Relaxed surfaces of TaHf2Pt6 (Cmcm)

Miller indices refer to the conventional cell with roughly a = 8.6 Å, b = 4.9 Å, c = 14.4 Å. A slab's termination, or an adsorbate's site, needn't be the most stable one. Unless it was free, the lattice is the bulk crystal's, which may come from another functional.

A (001) slab (4 Hf, 12 Pt and 2 Ta atoms), relaxed in r2SCAN:
18
Lattice="4.8612 0 0 2.4306 4.2915 0 0 0 27.0667" pbc="T T F"
Hf 1.239 0 7.55
Pt 3.671 1.349 7.594
Pt 6.101 2.942 7.594
Ta 3.69 0 9.919
Pt 1.287 1.369 9.88
Pt 3.717 2.923 9.88
Hf 1.16 0 12.345
Pt 3.554 1.379 12.274
Pt 5.985 2.913 12.274
Hf 3.701 0 14.722
Pt 1.307 1.379 14.792
Pt 3.738 2.913 14.792
Ta 1.172 0 17.148
Pt 3.575 1.369 17.186
Pt 6.005 2.923 17.186
Hf 3.623 0 19.517
Pt 1.19 1.349 19.472
Pt 3.621 2.942 19.472

A (110) slab (12 Hf, 36 Pt and 6 Ta atoms), relaxed in r2SCAN:
54
Lattice="4.932 0 0 0 14.4543 0 0 0 26.706" pbc="T T F"
Pt 0.522 1.381 7.659
Pt 0.522 5.846 7.659
Pt 0.475 10.841 7.681
Hf 1.814 8.421 8.105
Hf 1.814 13.261 8.105
Ta 1.823 3.614 8.29
Pt 2.994 1.21 8.6
Pt 2.994 6.017 8.6
Pt 2.921 10.841 8.927
Pt 4.348 8.439 9.323
Pt 4.348 13.243 9.323
Pt 4.302 3.614 9.454
Ta 0.53 10.841 10.241
Hf 0.588 1.177 10.251
Hf 0.588 6.05 10.251
Pt 1.812 3.614 10.847
Pt 1.825 8.486 10.751
Pt 1.825 13.196 10.751
Pt 3.11 1.222 11.641
Pt 3.11 6.005 11.641
Pt 3.085 10.841 11.74
Ta 4.345 3.614 12.276
Hf 4.362 8.424 12.256
Hf 4.362 13.258 12.256
Pt 0.549 1.235 13.076
Pt 0.549 5.992 13.076
Pt 0.561 10.841 13.062
Pt 1.976 3.614 13.644
Pt 1.988 8.462 13.63
Pt 1.988 13.22 13.63
Ta 3.123 10.841 14.43
Hf 3.107 1.196 14.451
Hf 3.107 6.031 14.451
Pt 4.383 3.614 14.966
Pt 4.359 8.449 15.065
Pt 4.359 13.233 15.065
Pt 0.724 10.841 15.859
Pt 0.711 1.259 15.955
Pt 0.711 5.968 15.955
Ta 2.006 3.614 16.465
Hf 1.949 8.404 16.455
Hf 1.949 13.277 16.455
Pt 3.167 10.841 17.252
Pt 3.12 1.212 17.383
Pt 3.12 6.015 17.383
Pt 4.547 3.614 17.779
Pt 4.474 8.437 18.106
Pt 4.474 13.245 18.106
Ta 0.714 10.841 18.416
Hf 0.722 1.194 18.601
Hf 0.722 6.034 18.601
Pt 2.061 3.614 19.025
Pt 2.014 8.608 19.047
Pt 2.014 13.073 19.047

A (100) slab (12 Hf, 36 Pt and 6 Ta atoms), relaxed in r2SCAN:
54
Lattice="4.8612 0 0 0 14.4543 0 0 0 26.3551" pbc="T T F"
Pt 3.623 1.511 7.503
Pt 1.281 3.614 7.533
Pt 3.623 5.716 7.503
Pt 1.238 8.739 7.503
Pt 3.581 10.841 7.533
Pt 1.238 12.943 7.503
Hf 1.194 1.201 8.873
Hf 1.194 6.027 8.873
Hf 3.667 8.428 8.873
Hf 3.667 13.254 8.873
Ta 3.686 3.614 9.04
Ta 1.175 10.841 9.04
Pt 3.583 1.178 10.271
Pt 1.288 3.614 10.296
Pt 3.583 6.049 10.271
Pt 1.278 8.405 10.271
Pt 3.573 10.841 10.296
Pt 1.278 13.277 10.271
Pt 1.151 1.255 11.792
Pt 3.719 3.614 11.789
Pt 1.151 5.972 11.792
Pt 3.711 8.482 11.792
Pt 1.143 10.841 11.789
Pt 3.711 13.199 11.792
Hf 3.606 1.186 13.178
Ta 1.256 3.614 13.178
Hf 3.606 6.041 13.178
Hf 1.255 8.413 13.178
Ta 3.605 10.841 13.178
Hf 1.255 13.268 13.178
Pt 1.151 1.255 14.563
Pt 3.719 3.614 14.566
Pt 1.151 5.972 14.563
Pt 3.711 8.482 14.563
Pt 1.143 10.841 14.566
Pt 3.711 13.199 14.563
Pt 3.583 1.178 16.084
Pt 1.288 3.614 16.059
Pt 3.583 6.049 16.084
Pt 1.278 8.405 16.084
Pt 3.573 10.841 16.059
Pt 1.278 13.277 16.084
Ta 3.686 3.614 17.315
Ta 1.175 10.841 17.315
Hf 1.194 1.201 17.482
Hf 1.194 6.027 17.482
Hf 3.667 8.428 17.482
Hf 3.667 13.254 17.482
Pt 1.281 3.614 18.822
Pt 3.581 10.841 18.822
Pt 3.623 1.511 18.852
Pt 3.623 5.716 18.852
Pt 1.238 8.739 18.852
Pt 1.238 12.943 18.852
